Relaxed structures: R-3c Al2O3(0001) on P-3m1 CaMg2Bi2(0001)

1 cell of Al2O3(0001) on 1 of CaMg2Bi2(0001), with [2-1-10] along [11-20]; the film is strained by −0.3% and −0.3% in the plane and +0.2% along its normal. The learned potential PET-MAD placed the film on the substrate, for up to three pairs of terminations. DFT then relaxed up to 6 Å on each side of the interface, with the rest of the substrate held and the rest of the film rigid, and the same atoms of each slab alone.

The interface (16 Al, 6 Bi, 3 Ca, 6 Mg and 24 O atoms), relaxed in r2SCAN+rVV10:
55
Lattice="4.7341 0 0 -2.367 4.0998 0 0 0 51.2" pbc="T T F"
Mg 2.366 1.37 6.51
Bi 0.001 2.736 7.129
Ca 0.005 0.002 9.098
Bi 2.367 1.367 10.957
Mg 0 2.733 11.95
Mg 2.367 1.367 13.919
Bi 0 2.733 14.913
Ca 0 0 16.76
Bi 2.367 1.367 18.608
Mg 0 2.733 19.601
Mg 2.367 1.367 21.57
Bi 0 2.733 22.57
Ca -0.001 0.001 24.425
Bi 2.362 1.37 26.158
Mg 0.003 2.74 27.675
Al 2.37 1.374 28.79
O 0.699 1.45 29.342
O -1.463 2.786 29.34
O 0.775 3.99 29.342
Al 0.003 0.008 30.221
Al 0.004 2.741 30.595
O 1.464 0.007 31.505
O -0.726 1.274 31.506
O 1.64 2.843 31.506
Al 2.371 1.375 32.362
Al 0.004 0.008 32.837
O 3.096 0.117 33.679
O 0.918 1.375 33.679
O 3.097 2.632 33.679
Al 0.004 2.741 34.522
Al 2.371 1.375 35
O -0.723 1.483 35.844
O 1.456 2.741 35.843
O -0.722 3.999 35.843
Al 0.004 0.008 36.686
Al 0.003 2.741 37.164
O 3.285 0.008 38.007
O 0.73 1.266 38.007
O -1.638 2.85 38.007
Al 2.371 1.375 38.85
Al 0.004 0.008 39.328
O 1.644 0.117 40.172
O 3.823 1.374 40.171
O 1.645 2.633 40.172
Al 0.003 2.741 41.019
Al 2.371 1.374 41.473
O 0.743 1.465 42.351
O -1.469 2.74 42.35
O 0.741 4.017 42.35
Al 0.004 0.008 43.352
Al 0.004 2.741 43.614
O -0.689 1.333 44.501
O 1.568 2.846 44.502
O -0.869 4.044 44.501
Al 2.37 1.375 44.701

The strained slab of R-3c Al2O3(0001) alone (16 Al and 24 O atoms), relaxed in r2SCAN+rVV10:
40
Lattice="4.7341 0 0 -2.367 4.0998 0 0 0 28.8" pbc="T T F"
Al 2.37 1.376 6.657
O 0.694 1.415 6.82
O -1.491 2.808 6.82
O 0.807 4.004 6.82
Al 0.003 0.009 7.705
Al 0.003 2.742 7.967
O 1.476 0.01 8.973
O -0.734 1.284 8.973
O 1.635 2.833 8.973
Al 2.371 1.376 9.853
Al 0.004 0.009 10.303
O 3.096 0.118 11.154
O 0.918 1.376 11.154
O 3.097 2.633 11.155
Al 0.004 2.742 11.998
Al 2.371 1.376 12.476
O -0.723 1.484 13.319
O 1.456 2.742 13.318
O -0.722 4 13.319
Al 0.004 0.009 14.161
Al 0.004 2.742 14.64
O 3.285 0.009 15.482
O 0.73 1.267 15.483
O -1.638 2.851 15.482
Al 2.371 1.376 16.326
Al 0.004 0.009 16.803
O 1.644 0.118 17.647
O 3.823 1.375 17.646
O 1.645 2.634 17.647
Al 0.004 2.742 18.494
Al 2.371 1.375 18.949
O 0.743 1.467 19.826
O -1.469 2.741 19.826
O 0.741 4.019 19.826
Al 0.004 0.009 20.827
Al 0.004 2.742 21.09
O -0.689 1.334 21.976
O 1.568 2.847 21.977
O -0.869 4.045 21.977
Al 2.37 1.376 22.176
